Relaxed point defects in InZr7N8 (Fm-3m)

Each is one defect in a periodic cell, named by the atoms that it adds and removes. Nearby atoms may have rearranged, and its site needn't be the most stable one. Unless it was free, the lattice is the bulk crystal's, which may come from another functional.

One N vacancy (In6N47Zr42), relaxed in r2SCAN:
95
Lattice="-4.5978 9.1955 4.5978 9.1955 -4.5978 4.5978 0 9.1955 -9.1955" pbc="T T T"
Zr 0.003 6.91 -6.91
N 2.288 6.876 -6.876
Zr 2.289 9.2 -6.88
Zr 0.007 11.458 -6.911
Zr -2.3 13.801 -6.883
N -0.057 9.182 -6.828
In 0.011 4.594 -4.594
N 2.293 4.6 -4.6
Zr 4.605 4.6 -4.6
N 6.967 4.591 -4.591
Zr 6.898 6.849 -4.611
N 0.003 6.887 -4.614
Zr 2.306 6.911 -4.605
N 4.595 6.901 -4.603
Zr 0.01 9.201 -4.579
N 2.318 9.195 -4.587
Zr -2.279 11.472 -4.583
N 0.004 11.509 -4.615
Zr 2.298 11.48 -4.606
N -2.28 13.782 -4.597
Zr -2.309 16.075 -4.602
Zr 0.009 2.279 -2.279
N 2.296 2.324 -2.324
Zr 4.573 2.259 -2.259
N 6.892 2.3 -2.3
N -0.006 4.597 -2.296
Zr 2.302 4.595 -2.286
N 4.597 4.583 -2.304
Zr 6.903 4.608 -2.337
Zr 0.003 6.919 -2.317
N 2.302 6.887 -2.309
Zr 4.593 6.901 -2.285
N 6.905 6.907 -2.301
Zr -2.289 9.199 -2.315
N 0.004 9.198 -2.274
Zr 2.319 9.181 -2.276
N 4.602 9.212 -2.314
N -2.296 11.504 -2.289
Zr -0.005 11.481 -2.304
N 2.308 11.497 -2.309
Zr 4.604 11.509 -2.262
Zr -2.292 13.8 -2.314
N -0.003 13.798 -2.303
Zr 2.3 13.806 -2.252
In 0.361 0.002 -0.002
Zr 4.591 0.001 -0.001
N 6.908 0.006 -0.006
Zr 2.278 2.313 0
N 4.612 2.345 -0.01
Zr 6.897 2.298 0.015
N -0.07 2.385 0.006
Zr 0.006 4.608 -0.002
N 2.303 4.61 -0.004
In 4.608 4.597 -0.004
N 6.9 4.59 -0.012
Zr -2.311 6.926 0.005
N -0.004 6.892 0.008
Zr 2.309 6.913 -0.003
N 4.602 6.872 -0.003
N -2.295 9.2 -0.012
In 0.01 9.2 0
N 2.302 9.208 0.008
Zr 4.608 9.177 -0.005
N 4.541 11.426 0.014
Zr -2.296 11.482 0.002
N -0.001 11.499 0.014
Zr 2.305 11.533 -0.011
Zr 4.577 2.252 2.242
Zr 4.569 -2.26 2.26
N 6.897 -2.293 2.293
N 4.614 -0.001 2.348
Zr 6.887 -0.002 2.285
N 2.294 2.327 2.324
N 6.886 2.295 2.314
N -0.004 4.601 2.288
Zr 2.287 4.593 2.269
N 4.594 4.59 2.303
N -2.303 6.872 2.27
N 2.288 6.882 2.302
Zr 4.601 6.915 2.276
Zr -0.021 6.953 2.346
Zr -2.32 9.196 2.285
N 0.014 9.206 2.253
Zr 2.299 9.18 2.3
N 4.601 9.211 2.309
In 4.622 0.005 4.606
N 6.913 0.007 4.596
N 4.594 2.309 4.594
In 0.024 4.589 4.593
N 2.315 4.6 4.591
Zr 4.604 4.599 4.587
N 0.016 6.848 4.599
Zr 2.289 6.91 4.6
N 4.592 6.894 4.598
N 4.528 4.592 6.81
